Relaxed structures from a DFT study of the aqueous cleavage of the Si-Si bond of Si(SiH3)2(OH)-SiH3 (a cluster model of silicon) by HF2⁻ with NH4⁺; 3 further explicit waters, its parts already together

They can include metastable forms and fragments. Learned potentials proposed many of the starting structures.

The reactants' complex (2 F, 21 H, 1 N, 4 O and 4 Si atoms, singlet), relaxed in B3LYP-D4 in a continuum of water:
32
pbc="F F F"
O -0.301 0.532 -0.3
Si -0.357 1.53 1.048
Si 1.128 3.291 0.592
Si -2.535 2.347 1.404
Si 0.366 0.341 2.948
F -1.124 -2.715 -2.774
F 0.854 -1.727 -3.379
N 1.944 -1.226 -0.902
O -1.506 -1.845 -0.293
O 0.182 0.945 -3.052
O 0.694 -3.019 0.913
H -0.826 -0.317 -0.283
H 0.7 4.045 -0.617
H 1.164 4.223 1.749
H 2.5 2.765 0.358
H -3.485 1.225 1.633
H -3.01 3.131 0.232
H -2.547 3.229 2.602
H 0.395 1.245 4.129
H -0.548 -0.793 3.245
H 1.734 -0.203 2.733
H -0.179 -2.255 -3.079
H 1.668 -1.986 -0.243
H 2.947 -1.032 -0.834
H 1.392 -0.388 -0.65
H 1.682 -1.492 -1.875
H -2.432 -1.915 -0.016
H -1.465 -2.192 -1.219
H -0.011 0.908 -2.092
H 0.433 0.023 -3.268
H 0.72 -3.967 0.716
H -0.178 -2.71 0.575

The products' complex (2 F, 21 H, 1 N, 4 O and 4 Si atoms, singlet), relaxed in B3LYP-D4 in a continuum of water:
32
pbc="F F F"
O 0.609 -0.936 0.295
Si -0.687 -1.923 0.405
Si -1.036 -2.388 2.687
Si -0.505 -3.799 -1.014
Si -1.868 2.077 0.542
F -2.016 -1.106 -0.118
F 1.509 -0.23 -1.883
N 1.66 2.41 -1.755
O -0.636 -0.405 -3.423
O 1.872 3.114 0.963
O 1.513 0.738 2.263
H 0.174 -0.37 -2.854
H -1.13 -1.125 3.465
H 0.099 -3.194 3.209
H -2.292 -3.162 2.863
H -0.39 -3.374 -2.435
H 0.702 -4.585 -0.646
H -1.703 -4.668 -0.868
H -1.726 3.519 0.871
H -3.285 1.802 0.197
H -1.001 1.757 -0.613
H 1 -0.658 -0.619
H 0.813 2.811 -2.171
H 1.618 1.353 -1.822
H 2.476 2.76 -2.266
H 1.722 2.703 -0.75
H -0.878 -1.342 -3.444
H -1.476 1.272 1.721
H 1.192 3.737 1.262
H 1.709 2.282 1.477
H 0.783 0.801 2.898
H 1.18 0.126 1.563

An intermediate (2 F, 21 H, 1 N, 4 O and 4 Si atoms, singlet), relaxed in B3LYP-D4 in a continuum of water:
32
pbc="F F F"
O 2.783 -0.243 -0.235
Si 1.177 -0.33 0.642
Si 0.553 1.864 0.1
Si 0.284 -2.231 -0.408
Si 1.998 -0.664 2.812
F -0.638 -0.33 1.587
F 2.709 0.228 -2.557
N -2.943 -0.068 0.175
O -2.309 0.399 -2.515
O -1.503 1.3 3.549
O 0.186 -0.151 -3.523
H 3.398 -0.977 -0.076
H 0.508 2.67 1.353
H -0.8 1.928 -0.509
H 1.503 2.538 -0.827
H 1.186 -2.79 -1.453
H -1.031 -1.96 -1.046
H 0.063 -3.3 0.606
H 1.751 0.538 3.656
H 1.327 -1.818 3.469
H 3.466 -0.926 2.832
H 2.768 0.011 -1.516
H -3.514 -0.917 0.236
H -2.682 0.108 -0.828
H -2.078 -0.184 0.754
H -3.488 0.724 0.53
H -2.474 1.332 -2.721
H -1.38 0.236 -2.811
H -0.969 2.105 3.47
H -1.158 0.71 2.842
H 0.225 0.18 -4.433
H 1.081 0.017 -3.154

An intermediate (2 F, 21 H, 1 N, 4 O and 4 Si atoms, singlet), relaxed in B3LYP-D4 in a continuum of water:
32
pbc="F F F"
O -1.005 1.059 -1.365
Si -2.086 0.107 -0.553
Si -1.42 -0.234 1.686
Si -2.856 -1.705 -1.857
Si 0.568 -2.79 -0.413
F -3.384 1.11 -0.438
F 1.554 2.686 1.605
N -0.318 3.557 -0.199
O 1.457 0.11 -1.6
O 2.794 0.962 0.579
O 2.883 -1.299 2.047
H -0.077 0.717 -1.526
H 0.021 -0.559 1.792
H -2.223 -1.311 2.322
H -1.671 1.034 2.427
H -3.541 -2.709 -1.003
H -3.845 -1.174 -2.837
H -1.755 -2.356 -2.608
H 0.549 -4.17 -1.058
H -0.851 -2.82 0.147
H 1.261 -3.206 0.891
H 2.121 1.876 1.142
H 0.397 3.29 0.516
H -0.622 2.697 -0.706
H -1.126 3.988 0.262
H 0.086 4.228 -0.862
H 1.881 0.068 -2.473
H 1.258 -0.857 -1.334
H 2.82 0.144 1.149
H 2.341 0.685 -0.264
H 2.298 -1.946 1.604
H 2.494 -1.184 2.928
